Relaxed crystal structures

FeF6 (R-3), relaxed in r2SCAN+U:
{"group": "R-3", "cell": {"a": 4.86, "c": 13.523}, "sites": [["Fe", "3a", 0, 0, 0], ["F", "18f", 0.2937, 0.0019, 0.0747]]}

LiFeF6 (R-3), relaxed in r2SCAN+U:
{"group": "R-3", "cell": {"a": 4.883, "c": 13.085}, "sites": [["Li", "3b", 0, 0, 0.5], ["Fe", "3a", 0, 0, 0], ["F", "18f", 0.0261, 0.3054, 0.0775]]}

LiFeF6 (R-3), relaxed in PBE+U:
{"group": "R-3", "cell": {"a": 5.16, "c": 13.289}, "sites": [["Li", "3b", 0, 0, 0.5], ["Fe", "3a", 0, 0, 0], ["F", "18f", 0.0518, 0.3034, 0.0771]]}
